Relaxed point defects in BeCN2 (I-42d)

Each is one defect in a periodic cell, named by the atoms that it adds and removes. Nearby atoms may have rearranged, and its site needn't be the most stable one. Unless it was free, the lattice is the bulk crystal's, which may come from another functional.

One N vacancy (Be32C32N63, charge +3), loosely relaxed in r2SCAN:
127
Lattice="0 -7.4949 -6.9507 -7.4949 0 -6.9507 7.4949 0 -6.9507" pbc="T T T"
N -0.895 -6.738 -18.295
Be 1.869 -5.63 -17.36
C 0.002 -7.483 -17.347
N -2.968 -6.557 -16.525
N 0.772 -6.563 -16.507
N -0.763 -4.69 -16.521
Be -1.874 -7.492 -15.634
Be 1.88 -7.492 -15.617
C 0.002 -5.623 -15.631
C 3.744 -5.621 -15.628
Be 1.873 -3.752 -15.631
Be -1.859 -3.747 -15.65
N -0.935 -6.392 -14.773
N 2.814 -6.39 -14.767
N -4.706 -6.338 -14.789
N -2.804 -4.853 -14.784
N 0.936 -4.855 -14.773
N -0.932 -2.654 -14.774
Be -3.739 -7.456 -13.893
Be 0.005 -7.489 -13.896
C -1.861 -5.623 -13.906
C 1.874 -5.621 -13.9
C 5.607 -5.611 -13.895
Be -0.001 -3.762 -13.901
Be -3.683 -3.726 -13.929
Be 3.744 -3.744 -13.9
C -1.887 -1.902 -13.906
C 1.851 -1.891 -13.892
N -4.91 -4.751 -13.052
N -2.637 -6.558 -13.035
N 1.11 -6.557 -13.035
N 4.857 -6.557 -13.035
N -1.106 -4.69 -13.035
N 2.64 -4.68 -13.034
N -2.642 -2.826 -13.031
N 1.101 -2.811 -13.028
N -1.125 -0.963 -13.027
C -1.861 -7.491 -12.162
C 1.873 -7.493 -12.168
Be -3.739 -5.659 -12.171
Be 0.005 -5.625 -12.168
Be 3.74 -5.618 -12.169
C -1.877 -3.767 -12.162
C 1.873 -3.754 -12.169
Be -0.024 -1.916 -12.167
Be 7.305 -5.461 -12.022
C 2.022 -0.263 -11.929
N -4.706 -6.78 -11.28
N -0.935 -6.723 -11.295
N 2.814 -6.726 -11.303
N -6.55 -4.53 -11.317
N -2.827 -4.533 -11.302
N 0.94 -4.516 -11.297
N 4.688 -4.505 -11.304
N -4.695 -2.991 -11.313
N -0.946 -2.993 -11.291
N 2.816 -2.968 -11.306
N -2.807 -0.767 -11.299
N 0.921 -0.768 -11.323
C 0.003 -7.492 -10.438
C 3.745 -7.494 -10.44
Be -1.873 -5.622 -10.428
Be 1.881 -5.623 -10.447
Be 5.612 -5.609 -10.424
C -3.757 -3.755 -10.43
C -0.003 -3.758 -10.435
C 3.763 -3.738 -10.439
C 7.49 -3.736 -10.417
Be -1.884 -1.88 -10.422
Be 1.918 -1.935 -10.378
C 3.796 -0.018 -10.374
N 0.773 -6.552 -9.563
N -4.518 -4.694 -9.563
N -0.764 -4.691 -9.551
N 2.994 -4.674 -9.575
N -6.722 -2.81 -9.558
N -2.993 -2.81 -9.559
N 0.761 -2.81 -9.56
N 4.526 -2.81 -9.559
N -4.518 -0.925 -9.557
N -0.766 -0.927 -9.567
N -2.967 -6.559 -9.542
N 2.994 -0.944 -9.545
Be 1.869 -7.485 -8.705
C 0.004 -5.631 -8.721
C 3.795 -5.601 -8.742
Be -1.883 -3.74 -8.691
Be 1.918 -3.684 -8.736
C -3.757 -1.865 -8.687
C -0.003 -1.861 -8.683
C 3.763 -1.881 -8.679
Be 5.612 -0.01 -8.687
N -0.895 -6.376 -7.774
N -2.807 -4.854 -7.82
N 0.923 -4.848 -7.797
N 2.817 -2.651 -7.811
N -4.694 -2.629 -7.804
N -0.945 -2.626 -7.828
N -6.55 -1.091 -7.801
N -2.828 -1.089 -7.815
N 0.94 -1.104 -7.822
N 4.687 -1.116 -7.815
C 2.022 -5.356 -7.189
Be 7.307 -0.157 -7.091
C -1.876 -1.853 -6.954
Be -0.024 -3.702 -6.946
C 1.872 -1.865 -6.948
Be 3.74 -0.002 -6.944
N -1.125 -4.658 -6.09
N -2.641 -2.794 -6.088
N 1.101 -2.808 -6.09
N -4.911 -0.869 -6.066
N -1.105 -0.929 -6.083
N 2.641 -0.941 -6.083
C -1.886 -3.717 -5.211
C 1.85 -3.728 -5.224
Be -3.681 -1.894 -5.184
Be -0.001 -1.858 -5.211
Be 3.743 -1.877 -5.213
C 5.607 -0.008 -5.222
N -0.933 -2.965 -4.344
N -2.803 -0.766 -4.334
N 0.937 -0.766 -4.345
Be -1.86 -1.872 -3.462
Be 1.873 -1.868 -3.481
N -0.763 -0.928 -2.597
C -0.005 -1.883 -1.75

One N vacancy (Be32C32N63, charge +1), loosely relaxed in r2SCAN:
127
Lattice="0 -7.4949 -6.9507 -7.4949 0 -6.9507 7.4949 0 -6.9507" pbc="T T T"
N -0.898 -6.728 -18.286
Be 1.871 -5.633 -17.382
N -2.972 -6.555 -16.515
N 0.769 -6.562 -16.509
N -0.765 -4.685 -16.514
Be 1.877 -7.494 -15.634
C -0.002 -5.624 -15.637
C 3.747 -5.622 -15.638
Be -1.867 -3.747 -15.641
Be 1.875 -3.75 -15.636
N -4.712 -6.366 -14.76
N -0.939 -6.394 -14.772
N 2.813 -6.391 -14.772
N -2.811 -4.852 -14.775
N 0.937 -4.854 -14.776
N -0.932 -2.644 -14.771
Be -3.761 -7.474 -13.889
Be 0.002 -7.492 -13.898
C -1.871 -5.62 -13.904
C 1.874 -5.621 -13.904
C 5.617 -5.617 -13.899
Be 0.001 -3.754 -13.9
Be -3.73 -3.742 -13.907
Be 3.745 -3.747 -13.899
C -1.872 -1.882 -13.904
C 1.871 -1.879 -13.892
N -2.639 -6.558 -13.034
N 1.108 -6.556 -13.036
N 4.857 -6.557 -13.034
N -4.879 -4.7 -13.045
N -1.108 -4.684 -13.033
N 2.641 -4.685 -13.033
N -2.641 -2.814 -13.034
N 1.102 -2.812 -13.031
N -1.103 -0.942 -13.026
C 1.873 -7.493 -12.166
Be -3.761 -5.638 -12.177
Be 0.001 -5.621 -12.166
Be 3.746 -5.62 -12.163
C -1.88 -3.755 -12.16
C 1.873 -3.75 -12.165
Be -0.007 -1.896 -12.153
C 1.911 -0.109 -12.072
N -4.712 -6.75 -11.311
N -0.938 -6.721 -11.298
N 2.813 -6.726 -11.298
N -6.55 -4.529 -11.321
N -2.824 -4.526 -11.301
N 0.939 -4.518 -11.296
N 4.692 -4.514 -11.3
N -4.69 -2.982 -11.301
N -0.943 -2.986 -11.293
N 2.812 -2.974 -11.3
N -2.807 -0.766 -11.298
N 0.932 -0.791 -11.285
C -0.001 -7.491 -10.431
C 3.749 -7.491 -10.43
Be -1.876 -5.62 -10.428
Be 1.878 -5.621 -10.43
Be 5.63 -5.616 -10.433
C -3.753 -3.75 -10.428
C -0.003 -3.753 -10.429
C 3.756 -3.744 -10.434
Be -1.878 -1.874 -10.423
Be 1.891 -1.899 -10.402
C 0.006 -0.002 -10.42
C 3.766 -0.008 -10.41
N -2.972 -6.559 -9.554
N 0.769 -6.554 -9.561
N -4.519 -4.692 -9.564
N -0.769 -4.69 -9.557
N 2.986 -4.681 -9.564
N -6.722 -2.811 -9.559
N -2.984 -2.809 -9.559
N 0.762 -2.809 -9.56
N 4.521 -2.811 -9.559
N -4.52 -0.927 -9.557
N -0.77 -0.929 -9.562
N 2.987 -0.938 -9.554
Be 1.872 -7.482 -8.683
C 0.008 -5.615 -8.696
C 3.763 -5.612 -8.704
Be -1.877 -3.744 -8.691
Be 1.888 -3.723 -8.709
C -3.754 -1.868 -8.689
C -0.003 -1.866 -8.688
C 3.756 -1.877 -8.684
Be -1.878 0.001 -8.684
Be 5.629 -0.004 -8.679
N -0.901 -6.385 -7.785
N -2.807 -4.853 -7.822
N 0.931 -4.825 -7.836
N -4.688 -2.637 -7.814
N -0.943 -2.633 -7.825
N 2.813 -2.646 -7.819
N -6.552 -1.09 -7.799
N -2.825 -1.095 -7.815
N 0.938 -1.102 -7.822
N 4.69 -1.107 -7.818
C 1.898 -5.523 -7.034
Be -0.008 -3.723 -6.96
C -1.878 -1.864 -6.954
C 1.874 -1.87 -6.951
Be 7.454 -0.048 -6.967
Be 3.746 0 -6.949
N -1.108 -4.676 -6.092
N -2.64 -2.806 -6.086
N 1.102 -2.807 -6.088
N -4.88 -0.92 -6.071
N -1.106 -0.934 -6.085
N 2.642 -0.936 -6.084
Be -0.04 -5.568 -5.204
C -1.873 -3.735 -5.214
C 1.872 -3.741 -5.226
Be -3.727 -1.88 -5.209
Be 0.001 -1.865 -5.212
Be 3.746 -1.875 -5.214
C -1.869 0 -5.212
C 5.619 -0.002 -5.217
N -0.933 -2.975 -4.346
N -2.811 -0.768 -4.343
N 0.938 -0.765 -4.344
C -0.003 -3.75 -3.479
Be -1.867 -1.873 -3.47
Be 1.874 -1.87 -3.476
N -0.765 -0.933 -2.604
C -0.003 -1.871 -1.738

One N vacancy (Be32C32N63, charge -1), loosely relaxed in r2SCAN:
127
Lattice="0 -7.4949 -6.9507 -7.4949 0 -6.9507 7.4949 0 -6.9507" pbc="T T T"
N -0.886 -6.738 -18.286
Be 1.877 -5.653 -17.386
Be -1.84 -5.63 -17.402
N -2.968 -6.557 -16.519
N 0.764 -6.569 -16.498
N -0.76 -4.689 -16.514
Be -1.892 -7.493 -15.622
C 0 -5.63 -15.639
Be 1.875 -3.75 -15.638
Be -1.864 -3.75 -15.639
N -0.944 -6.391 -14.764
N 2.816 -6.391 -14.768
N -4.73 -6.349 -14.774
N 0.936 -4.855 -14.769
N -2.811 -4.847 -14.774
N -0.922 -2.64 -14.77
Be -3.827 -7.469 -13.878
Be 3.76 -7.492 -13.897
C -1.889 -5.622 -13.9
C 1.876 -5.622 -13.901
Be 0.003 -3.75 -13.895
C -1.849 -1.867 -13.899
C 1.884 -1.872 -13.886
Be -7.336 -7.438 -13.793
N -4.887 -4.661 -13.058
N -2.664 -6.556 -13.035
N 1.104 -6.557 -13.035
N 4.873 -6.557 -13.035
N -1.114 -4.686 -13.035
N 2.645 -4.685 -13.031
N -2.637 -2.805 -13.038
N 1.103 -2.821 -13.027
N -1.075 -0.935 -13.022
Be -7.32 -5.69 -12.281
C -1.889 -7.492 -12.168
C 1.875 -7.493 -12.167
Be -3.825 -5.645 -12.184
Be -0.006 -5.619 -12.162
Be 3.76 -5.623 -12.166
C -1.888 -3.752 -12.166
C 1.873 -3.748 -12.157
Be -3.742 -1.872 -12.165
Be 3.733 -1.869 -12.164
C -1.849 -0.003 -12.17
Be 0.004 -1.889 -12.132
C 1.747 -0.068 -12.103
N -4.729 -6.765 -11.293
N -0.945 -6.724 -11.304
N 2.815 -6.725 -11.301
N -6.535 -4.538 -11.318
N -2.837 -4.525 -11.31
N 0.933 -4.518 -11.293
N 4.704 -4.522 -11.307
N -4.687 -2.97 -11.299
N -0.955 -2.983 -11.297
N 2.816 -2.98 -11.288
N -2.803 -0.767 -11.297
N 0.929 -0.862 -11.185
C 0 -7.484 -10.429
C 3.753 -7.492 -10.428
Be -1.891 -5.621 -10.44
Be 1.878 -5.616 -10.423
C -7.488 -3.764 -10.442
C -3.757 -3.748 -10.433
C -0.017 -3.745 -10.429
C 3.765 -3.75 -10.435
Be -1.883 -1.874 -10.421
Be 1.876 -1.895 -10.38
C -0.001 -0.04 -10.412
C 3.745 -0.004 -10.424
N 0.763 -6.545 -9.569
N -4.519 -4.688 -9.559
N -0.797 -4.684 -9.579
N 2.996 -4.676 -9.576
N -6.714 -2.811 -9.56
N -2.986 -2.81 -9.559
N 0.742 -2.81 -9.559
N 4.534 -2.81 -9.559
N -4.519 -0.93 -9.559
N -2.968 -6.558 -9.549
N -0.798 -0.934 -9.539
N 2.996 -0.942 -9.543
Be -1.842 -7.485 -8.662
Be 1.877 -7.462 -8.677
C -3.742 -5.622 -8.689
C -0.002 -5.58 -8.705
C 3.744 -5.615 -8.695
Be -1.883 -3.745 -8.69
Be 1.876 -3.724 -8.732
C -3.757 -1.871 -8.683
C -0.018 -1.874 -8.689
C 3.764 -1.869 -8.684
Be 1.878 -0.004 -8.689
N 0.927 -4.758 -7.932
N -0.887 -6.377 -7.784
N -2.804 -4.852 -7.82
N -4.687 -2.648 -7.818
N -0.954 -2.636 -7.821
N 2.816 -2.639 -7.831
N -6.537 -1.084 -7.802
N -2.837 -1.095 -7.807
N 0.932 -1.103 -7.826
N 4.703 -1.099 -7.812
C 1.745 -5.547 -7.011
Be 0.002 -3.731 -6.978
Be 3.734 -3.749 -6.952
C 1.873 -1.871 -6.959
C -1.85 -5.615 -6.947
Be -3.742 -3.747 -6.946
C -1.888 -1.867 -6.95
Be -0.006 -0.001 -6.95
N -1.076 -4.686 -6.095
N -2.636 -2.814 -6.08
N 1.104 -2.799 -6.091
N -4.889 -0.957 -6.059
N -1.114 -0.934 -6.083
N 2.646 -0.935 -6.087
C -1.849 -3.755 -5.22
C 1.885 -3.747 -5.23
Be 0.003 -1.87 -5.218
N -0.923 -2.981 -4.35
N -2.809 -0.773 -4.345
N 0.937 -0.765 -4.348
Be -1.865 -1.871 -3.475
Be 1.875 -1.869 -3.474
N -0.761 -0.93 -2.606
C 0.006 -1.857 -1.728

One N vacancy (Be32C32N63, charge +2, atomic moments summing to 0.6 μB), loosely relaxed in r2SCAN:
127
Lattice="0 -7.4949 -6.9507 -7.4949 0 -6.9507 7.4949 0 -6.9507" pbc="T T T"
N -0.897 -6.735 -18.29
C 0.006 -7.492 -17.36
Be 1.87 -5.632 -17.372
N -2.969 -6.556 -16.521
N 0.769 -6.562 -16.508
N -0.763 -4.688 -16.518
Be -1.875 -7.494 -15.635
Be 1.879 -7.492 -15.626
C 0 -5.623 -15.633
C 3.746 -5.622 -15.633
Be 1.875 -3.75 -15.634
Be -1.863 -3.747 -15.646
N -4.707 -6.35 -14.776
N -0.937 -6.393 -14.772
N 2.814 -6.389 -14.769
N -2.807 -4.853 -14.781
N 0.936 -4.854 -14.775
N -0.933 -2.649 -14.773
Be -3.75 -7.465 -13.891
Be 0.004 -7.491 -13.897
C -1.866 -5.621 -13.906
C 1.873 -5.621 -13.902
C 5.611 -5.614 -13.897
Be -0.001 -3.758 -13.901
Be -3.707 -3.735 -13.918
Be 3.744 -3.744 -13.899
C -1.88 -1.895 -13.904
C 1.861 -1.885 -13.891
N -2.638 -6.557 -13.034
N 1.109 -6.557 -13.035
N 4.855 -6.557 -13.035
N -4.887 -4.718 -13.048
N -1.107 -4.688 -13.034
N 2.641 -4.682 -13.034
N -2.643 -2.822 -13.032
N 1.102 -2.812 -13.029
N -1.116 -0.954 -13.026
C -1.865 -7.493 -12.163
C 1.872 -7.494 -12.166
Be -3.75 -5.649 -12.174
Be 0.004 -5.623 -12.167
Be 3.743 -5.618 -12.165
C -1.878 -3.762 -12.161
C 1.873 -3.752 -12.167
Be -0.016 -1.909 -12.159
Be 7.37 -5.509 -12.084
C 1.973 -0.193 -11.994
N -4.707 -6.766 -11.294
N -0.937 -6.721 -11.297
N 2.813 -6.727 -11.301
N -6.552 -4.53 -11.319
N -2.826 -4.53 -11.301
N 0.94 -4.517 -11.295
N 4.691 -4.507 -11.303
N -4.693 -2.988 -11.308
N -0.946 -2.991 -11.291
N 2.813 -2.971 -11.302
N -2.807 -0.766 -11.3
N 0.928 -0.788 -11.298
C 0.001 -7.491 -10.435
C 3.747 -7.493 -10.435
Be -1.874 -5.621 -10.427
Be 1.879 -5.623 -10.438
Be 5.621 -5.611 -10.429
C -3.755 -3.753 -10.429
C -0.003 -3.755 -10.431
C 3.76 -3.741 -10.436
C 7.49 -3.741 -10.423
Be -1.881 -1.877 -10.423
Be 1.903 -1.916 -10.39
C 3.783 -0.014 -10.39
N 0.769 -6.553 -9.56
N -4.519 -4.694 -9.564
N -0.766 -4.69 -9.554
N 2.99 -4.678 -9.571
N -6.721 -2.811 -9.559
N -2.988 -2.81 -9.559
N 0.762 -2.809 -9.56
N 4.524 -2.81 -9.559
N -4.52 -0.925 -9.556
N -0.768 -0.928 -9.565
N -2.969 -6.559 -9.547
N 2.99 -0.941 -9.548
Be 1.87 -7.482 -8.693
C 0.007 -5.621 -8.708
C 3.781 -5.606 -8.726
Be -1.881 -3.743 -8.69
Be 1.901 -3.704 -8.722
C -3.755 -1.867 -8.689
C -0.003 -1.864 -8.687
C 3.76 -1.879 -8.681
Be 5.622 -0.007 -8.682
N -0.897 -6.38 -7.779
N -2.808 -4.854 -7.819
N 0.928 -4.829 -7.822
N -4.691 -2.632 -7.81
N -0.944 -2.629 -7.828
N 2.813 -2.648 -7.816
N -6.552 -1.091 -7.8
N -2.827 -1.092 -7.816
N 0.939 -1.103 -7.824
N 4.69 -1.112 -7.815
C 1.969 -5.432 -7.12
Be -0.016 -3.711 -6.954
C -1.877 -1.858 -6.955
Be 7.372 -0.108 -7.03
C 1.873 -1.867 -6.95
Be 3.743 -0.002 -6.947
N -1.117 -4.665 -6.092
N -2.641 -2.797 -6.087
N 1.102 -2.807 -6.089
N -4.889 -0.902 -6.069
N -1.106 -0.932 -6.084
N 2.641 -0.938 -6.084
C -1.881 -3.724 -5.214
C 1.861 -3.735 -5.225
Be -3.705 -1.886 -5.198
Be 0 -1.862 -5.211
Be 3.744 -1.876 -5.213
C 5.612 -0.005 -5.22
N -0.934 -2.97 -4.345
N -2.806 -0.767 -4.338
N 0.937 -0.766 -4.344
Be -1.863 -1.872 -3.466
Be 1.875 -1.87 -3.479
N -0.763 -0.93 -2.6
C -0.004 -1.878 -1.744

One C vacancy (Be32C31N64, charge -4), loosely relaxed in r2SCAN:
127
Lattice="0 -7.4949 -6.9507 -7.4949 0 -6.9507 7.4949 0 -6.9507" pbc="T T T"
Be -0.023 -5.724 -19.061
N -1.074 -6.665 -18.366
C 3.736 -7.489 -17.375
Be -1.814 -5.683 -17.394
Be 1.816 -5.679 -17.361
N -2.972 -6.566 -16.504
N -0.759 -4.656 -16.515
N 0.833 -6.42 -16.394
Be 1.774 -7.469 -15.692
C -3.737 -5.629 -15.653
C 0.085 -5.611 -15.653
Be -1.858 -3.755 -15.652
Be 5.616 -7.491 -15.626
C 3.729 -5.611 -15.642
Be 1.872 -3.758 -15.634
C 0.005 -1.878 -15.633
N -4.675 -6.387 -14.783
N -0.93 -6.373 -14.756
N 2.807 -6.372 -14.768
N -2.809 -4.848 -14.777
N -0.937 -2.646 -14.771
N 0.946 -4.779 -14.69
Be 3.721 -7.482 -13.937
C -5.624 -5.635 -13.897
C -1.858 -5.625 -13.913
C 1.879 -5.588 -13.9
C 5.589 -5.616 -13.905
Be 0.014 -3.723 -13.865
Be 0 -0.001 -13.859
N -6.368 -6.563 -13.053
N 4.779 -6.549 -13.119
N -1.126 -0.933 -13.051
N -2.641 -6.558 -13.038
N 1.109 -6.554 -13.035
N -4.847 -4.686 -13.033
N -1.109 -4.677 -13.025
N 2.664 -4.678 -13.015
N -2.644 -2.81 -13.033
N 1.125 -2.808 -13.039
C 1.877 -7.49 -12.173
C 5.611 -7.411 -12.156
Be -3.752 -5.637 -12.154
Be 0.005 -5.615 -12.176
Be 3.759 -5.625 -12.167
C -5.628 -3.758 -12.155
C 5.612 -3.768 -12.163
C -1.867 -3.739 -12.154
C 1.882 -3.73 -12.163
Be -3.741 -1.86 -12.154
Be 3.737 -1.872 -12.168
C 1.885 -0.084 -12.157
Be 0.026 -1.771 -12.11
N 1.076 -0.831 -11.416
N -4.655 -6.734 -11.297
N -0.936 -6.723 -11.299
N 2.805 -6.723 -11.294
N -6.561 -4.524 -11.305
N -2.811 -4.518 -11.293
N 0.938 -4.519 -11.304
N 4.682 -4.523 -11.286
N -4.684 -2.978 -11.294
N -0.932 -2.971 -11.307
N 2.814 -2.974 -11.287
N -2.838 -0.763 -11.296
Be -1.88 -5.62 -10.42
Be 1.876 -5.616 -10.431
C 7.491 -3.759 -10.434
C -3.748 -3.748 -10.416
C 0.002 -3.736 -10.433
C 3.748 -3.748 -10.441
Be -5.615 -1.877 -10.42
Be 5.619 -1.88 -10.431
Be -1.815 -1.818 -10.409
Be 1.816 -1.813 -10.444
C -3.735 -0.006 -10.425
N 0.771 -6.559 -9.559
N -4.521 -4.681 -9.57
N -0.773 -4.69 -9.564
N 2.979 -4.684 -9.563
N -6.722 -2.807 -9.563
N -2.974 -2.815 -9.57
N 0.761 -2.839 -9.564
N 4.516 -2.812 -9.563
N -4.518 -0.939 -9.552
N 2.974 -0.93 -9.554
N -2.976 -6.556 -9.55
N -0.831 -1.076 -9.444
C -0.007 -5.618 -8.683
Be -1.871 -3.737 -8.684
Be 1.859 -3.74 -8.701
C -3.729 -1.883 -8.692
C -0.086 -1.887 -8.703
C 3.737 -1.868 -8.702
Be -5.615 -0.005 -8.676
Be -1.772 -0.027 -8.741
N -0.941 -6.388 -7.821
N 0.938 -4.851 -7.822
N -2.816 -4.833 -7.842
N -4.677 -2.663 -7.841
N 2.809 -2.648 -7.825
N -6.554 -1.107 -7.823
N -2.808 -1.123 -7.818
N 0.929 -1.124 -7.808
N 4.675 -1.108 -7.833
N -0.946 -2.718 -7.737
Be 3.749 -3.747 -6.951
C -5.589 -1.879 -6.955
C -1.879 -1.906 -6.95
C 1.858 -1.869 -6.963
Be -3.721 -0.014 -6.986
Be 0 -0.001 -6.99
Be -0.012 -3.774 -6.914
Be -3.747 -3.748 -6.95
C 5.625 -1.859 -6.947
N -4.777 -0.947 -6.168
N -1.122 -4.688 -6.088
N -2.661 -2.817 -6.064
N 1.111 -2.818 -6.075
N -1.108 -0.941 -6.083
N 2.644 -0.939 -6.086
Be -0.004 -1.88 -5.226
C -1.877 -0.006 -5.221
N -0.939 -2.976 -4.356
N -2.805 -0.775 -4.343
N 0.937 -0.772 -4.347
C 0 0 -3.478
N -0.769 -0.936 -2.609

One C vacancy (Be32C31N64, charge -3, atomic moments summing to 0.8 μB), loosely relaxed in r2SCAN:
127
Lattice="0 -7.4949 -6.9507 -7.4949 0 -6.9507 7.4949 0 -6.9507" pbc="T T T"
Be -0.007 -5.71 -19.065
N -1.073 -6.658 -18.368
C 3.738 -7.491 -17.375
Be -1.83 -5.666 -17.385
Be 1.832 -5.657 -17.363
N -2.971 -6.565 -16.504
N -0.76 -4.656 -16.511
N 0.838 -6.414 -16.405
Be 1.781 -7.476 -15.69
C 0.068 -5.604 -15.651
Be 5.616 -7.492 -15.63
C -3.735 -5.626 -15.65
C 3.729 -5.613 -15.642
Be 1.873 -3.755 -15.634
Be -1.862 -3.75 -15.648
C 0.004 -1.876 -15.635
N -4.673 -6.389 -14.782
N -0.928 -6.373 -14.761
N 2.806 -6.376 -14.768
N -2.807 -4.848 -14.776
N -0.936 -2.642 -14.769
N 0.944 -4.785 -14.7
Be 3.722 -7.487 -13.931
C -5.62 -5.634 -13.9
C -1.859 -5.623 -13.911
C 1.878 -5.591 -13.899
C 5.594 -5.617 -13.907
Be 0.009 -3.724 -13.868
Be 3.748 -3.748 -13.899
Be 0.001 -0.001 -13.867
N 4.792 -6.552 -13.101
N -6.368 -6.565 -13.049
N -2.639 -6.558 -13.039
N 1.108 -6.554 -13.036
N -4.846 -4.687 -13.036
N -1.107 -4.677 -13.027
N 2.659 -4.678 -13.015
N -2.646 -2.809 -13.036
N 1.122 -2.806 -13.035
N -1.125 -0.932 -13.049
C 1.874 -7.491 -12.171
C 5.602 -7.442 -12.165
Be -3.749 -5.632 -12.158
Be 0.004 -5.617 -12.174
Be 3.755 -5.623 -12.165
C -5.624 -3.757 -12.16
C 5.614 -3.765 -12.16
C -1.87 -3.74 -12.159
C 1.882 -3.731 -12.16
Be 3.741 -1.873 -12.165
C 1.892 -0.059 -12.164
Be 0.012 -1.786 -12.116
N 1.071 -0.837 -11.416
N -4.66 -6.732 -11.299
N -0.936 -6.723 -11.297
N 2.806 -6.724 -11.295
N -6.56 -4.52 -11.307
N -2.81 -4.517 -11.295
N 0.939 -4.519 -11.304
N 4.683 -4.523 -11.284
N -4.684 -2.979 -11.297
N -0.934 -2.974 -11.308
N 2.814 -2.973 -11.285
N -2.835 -0.765 -11.298
Be -1.879 -5.62 -10.421
Be 1.877 -5.617 -10.429
C 7.493 -3.755 -10.433
C -3.748 -3.748 -10.42
C 0.002 -3.74 -10.434
C 3.748 -3.748 -10.436
Be -5.615 -1.876 -10.421
Be 5.619 -1.879 -10.429
Be -1.832 -1.84 -10.413
Be 1.829 -1.828 -10.436
C -3.737 -0.003 -10.424
N -2.979 -6.556 -9.551
N 0.772 -6.559 -9.56
N -4.518 -4.68 -9.57
N -0.771 -4.689 -9.563
N 2.981 -4.685 -9.561
N -6.722 -2.807 -9.562
N -2.975 -2.817 -9.571
N 0.759 -2.837 -9.561
N 4.513 -2.81 -9.561
N -4.514 -0.939 -9.552
N 2.974 -0.931 -9.555
N -0.841 -1.082 -9.453
C -0.005 -5.621 -8.685
Be -1.871 -3.74 -8.684
Be 1.861 -3.745 -8.698
C -3.729 -1.883 -8.693
C -0.067 -1.892 -8.699
C 3.735 -1.87 -8.698
Be -5.615 -0.004 -8.679
Be -1.781 -0.019 -8.736
N -0.94 -6.39 -7.82
N 0.937 -4.854 -7.82
N -2.816 -4.836 -7.839
N -4.677 -2.658 -7.838
N 2.807 -2.648 -7.824
N -6.554 -1.107 -7.821
N -2.807 -1.121 -7.818
N 0.928 -1.123 -7.812
N 4.674 -1.106 -7.832
N -0.943 -2.711 -7.748
Be 3.748 -3.748 -6.953
C -5.594 -1.878 -6.955
C 1.859 -1.872 -6.96
C 5.62 -1.861 -6.95
Be -3.721 -0.009 -6.981
Be 0 0 -6.985
Be -0.007 -3.773 -6.917
C -1.877 -1.902 -6.95
N -4.788 -0.944 -6.152
N -1.12 -4.692 -6.083
N -2.656 -2.817 -6.066
N 1.109 -2.819 -6.077
N -1.107 -0.942 -6.084
N 2.641 -0.937 -6.088
Be -0.002 -1.878 -5.224
Be 3.75 -1.865 -5.208
C -1.875 -0.005 -5.22
N -0.938 -2.977 -4.355
N -2.806 -0.773 -4.344
N 0.938 -0.773 -4.345
C 0 0 -3.478
N -0.77 -0.937 -2.609
